Relaxed structures: P4/mmm CoPt(100) on F-43m GaN(110)

3 cells of CoPt(100) on 2 of GaN(110), with [011] along [001]; the film is strained by −1.1% and −2.8% in the plane and +2.1% along its normal. The learned potential PET-MAD placed the film on the substrate, for up to three pairs of terminations. DFT then relaxed up to 6 Å on each side of the interface, with the rest of the substrate held and the rest of the film rigid, and the same atoms of each slab alone.

The interface (15 Co, 24 Ga, 24 N and 15 Pt atoms), relaxed in r2SCAN+rVV10:
78
Lattice="0 4.4965 0 -6.359 0 0 0 0 44.8" pbc="T T F"
N -6.356 3.362 6.679
N -3.177 3.362 6.679
Ga -4.767 2.466 6.907
Ga -1.588 2.466 6.907
Ga -6.357 0.015 8.236
Ga -3.178 0.015 8.236
N -4.768 1.116 8.277
N -1.588 1.116 8.277
Ga -4.768 2.258 9.888
Ga -1.589 2.258 9.888
N -6.358 3.382 9.861
N -3.179 3.382 9.861
Ga -3.179 0 11.454
Ga 0 0 11.454
N -4.769 1.124 11.454
N -1.59 1.124 11.454
Ga -4.769 2.248 13.044
Ga -1.59 2.248 13.044
N -3.179 3.372 13.044
N 0 3.372 13.044
Ga -3.179 0 14.634
Ga 0 0 14.634
N -4.769 1.124 14.634
N -1.59 1.124 14.634
Ga -4.769 2.248 16.224
Ga -1.59 2.248 16.224
N -3.179 3.372 16.224
N 0 3.372 16.224
Ga -3.179 0 17.813
Ga 0 0 17.813
N -4.769 1.124 17.813
N -1.59 1.124 17.813
Ga -4.77 2.239 19.395
Ga -1.592 2.235 19.409
N -3.178 3.36 19.401
N -0.004 3.356 19.392
N -4.776 1.082 20.958
N -1.591 1.104 20.999
Ga -3.174 4.477 20.993
Ga -0.013 4.469 20.979
Ga -4.772 2.214 22.529
Ga -1.599 2.195 22.628
N -3.185 3.306 22.564
N -0.004 3.317 22.563
Ga -6.292 0.012 24.098
N -1.628 0.959 24.125
N -4.726 1.118 24.083
Ga -3.287 4.356 24.176
Co -4.098 1.972 25.736
Co -1.618 0.277 25.912
Co -6.037 3.289 26.192
Pt -3.84 4.123 27.022
Pt -1.853 2.491 27.161
Pt -6 1.047 27.273
Co -1.797 0.274 28.552
Co -3.941 1.826 28.57
Co -6.064 3.303 28.636
Pt -6.059 1.053 29.937
Pt -1.831 2.538 29.898
Pt -3.935 4.06 29.856
Co -1.825 0.304 31.234
Co -3.945 1.803 31.234
Co -6.065 3.302 31.234
Pt -6.065 1.053 32.599
Pt -1.825 2.552 32.599
Pt -3.945 4.051 32.599
Co -1.825 0.304 33.963
Co -3.945 1.803 33.963
Co -6.065 3.302 33.963
Pt -6.065 1.053 35.328
Pt -1.825 2.552 35.328
Pt -3.945 4.051 35.328
Co -1.825 0.304 36.693
Co -3.945 1.803 36.693
Co -6.065 3.302 36.693
Pt -6.065 1.053 38.057
Pt -1.825 2.552 38.057
Pt -3.945 4.051 38.057

The strained slab of P4/mmm CoPt(100) alone (15 Co and 15 Pt atoms), relaxed in r2SCAN+rVV10:
30
Lattice="0 4.4965 0 -6.359 0 0 0 0 25.6" pbc="T T F"
Co -1.819 0.205 6.934
Co -3.938 1.704 6.934
Co -6.058 3.203 6.934
Pt -6.05 0.948 8.037
Pt -1.81 2.447 8.037
Pt -3.93 3.946 8.037
Co -1.817 0.204 9.473
Co -3.937 1.703 9.473
Co -6.057 3.202 9.473
Pt -6.056 0.953 10.794
Pt -1.817 2.452 10.794
Pt -3.936 3.951 10.794
Co -1.815 0.203 12.118
Co -3.935 1.702 12.118
Co -6.055 3.201 12.118
Pt -6.055 0.953 13.482
Pt -1.815 2.451 13.482
Pt -3.935 3.95 13.482
Co -1.815 0.203 14.847
Co -3.935 1.702 14.847
Co -6.055 3.201 14.847
Pt -6.055 0.953 16.212
Pt -1.815 2.451 16.212
Pt -3.935 3.95 16.212
Co -1.815 0.203 17.576
Co -3.935 1.702 17.576
Co -6.055 3.201 17.576
Pt -6.055 0.953 18.941
Pt -1.815 2.451 18.941
Pt -3.935 3.95 18.941

The interface (15 Co, 24 Ga, 24 N and 15 Pt atoms), relaxed in r2SCAN+rVV10:
78
Lattice="0 4.4965 0 -6.359 0 0 0 0 44.8" pbc="T T F"
N -6.356 3.362 6.543
N -3.177 3.362 6.543
Ga -4.767 2.466 6.771
Ga -1.588 2.466 6.771
Ga -6.357 0.015 8.1
Ga -3.178 0.015 8.1
N -4.768 1.116 8.14
N -1.588 1.116 8.14
N -6.358 3.382 9.725
N -3.179 3.382 9.725
Ga -4.768 2.258 9.752
Ga -1.589 2.258 9.752
Ga -3.179 0 11.318
Ga 0 0 11.318
N -4.769 1.124 11.318
N -1.59 1.124 11.318
Ga -4.769 2.248 12.908
Ga -1.59 2.248 12.908
N -3.179 3.372 12.908
N 0 3.372 12.908
Ga -3.179 0 14.498
Ga 0 0 14.498
N -4.769 1.124 14.498
N -1.59 1.124 14.498
Ga -4.769 2.248 16.087
Ga -1.59 2.248 16.087
N -3.179 3.372 16.087
N 0 3.372 16.087
Ga -3.179 0 17.677
Ga 0 0 17.677
N -4.769 1.124 17.677
N -1.59 1.124 17.677
Ga -4.771 2.246 19.261
Ga -1.588 2.244 19.267
N -3.178 3.365 19.258
N -0.001 3.366 19.256
Ga -3.173 0.001 20.83
N -4.768 1.108 20.838
Ga -0.004 4.493 20.839
N -1.588 1.123 20.858
Ga -4.781 2.243 22.423
N -3.183 3.323 22.402
N -6.347 3.355 22.41
Ga -1.574 2.25 22.474
Ga -3.202 0.02 23.871
N -1.576 1.026 23.948
Ga -6.318 0.004 23.998
N -4.738 1.115 23.976
Pt -4.309 1.841 25.933
Pt -2.03 0.527 26.018
Pt -0.06 3.295 26.092
Co -4.245 4.101 27.293
Co -6.293 1.054 27.428
Co -2.178 2.684 27.381
Pt -2.125 0.372 28.684
Pt -4.232 1.881 28.66
Pt -0.015 3.338 28.769
Co -6.351 1.099 30.069
Co -2.132 2.61 30.086
Co -4.237 4.114 30.073
Pt -2.119 0.357 31.404
Pt -4.238 1.856 31.404
Pt -6.358 3.354 31.404
Co -6.358 1.106 32.769
Co -2.119 2.605 32.769
Co -4.238 4.104 32.769
Pt -2.119 0.357 34.133
Pt -4.238 1.856 34.133
Pt -6.358 3.354 34.133
Co -6.358 1.106 35.498
Co -2.119 2.605 35.498
Co -4.238 4.104 35.498
Pt -2.119 0.357 36.863
Pt -4.238 1.856 36.863
Pt -6.358 3.354 36.863
Co -6.358 1.106 38.227
Co -2.119 2.605 38.227
Co -4.238 4.104 38.227

The strained slab of P4/mmm CoPt(100) alone (15 Co and 15 Pt atoms), relaxed in r2SCAN+rVV10:
30
Lattice="0 4.4965 0 -6.359 0 0 0 0 25.6" pbc="T T F"
Pt -2.118 0.349 6.774
Pt -4.237 1.848 6.774
Pt -6.357 3.346 6.774
Co -6.357 1.098 8.066
Co -2.118 2.597 8.066
Co -4.237 4.096 8.066
Pt -2.118 0.349 9.441
Pt -4.237 1.847 9.441
Pt -6.357 3.346 9.441
Co -6.356 1.098 10.811
Co -2.117 2.596 10.811
Co -4.237 4.095 10.811
Pt -2.117 0.348 12.118
Pt -4.237 1.847 12.118
Pt -6.356 3.346 12.118
Co -6.356 1.098 13.482
Co -2.117 2.597 13.482
Co -4.237 4.096 13.482
Pt -2.117 0.348 14.847
Pt -4.237 1.847 14.847
Pt -6.356 3.346 14.847
Co -6.356 1.098 16.212
Co -2.117 2.597 16.212
Co -4.237 4.096 16.212
Pt -2.117 0.348 17.576
Pt -4.237 1.847 17.576
Pt -6.356 3.346 17.576
Co -6.356 1.098 18.941
Co -2.117 2.597 18.941
Co -4.237 4.096 18.941
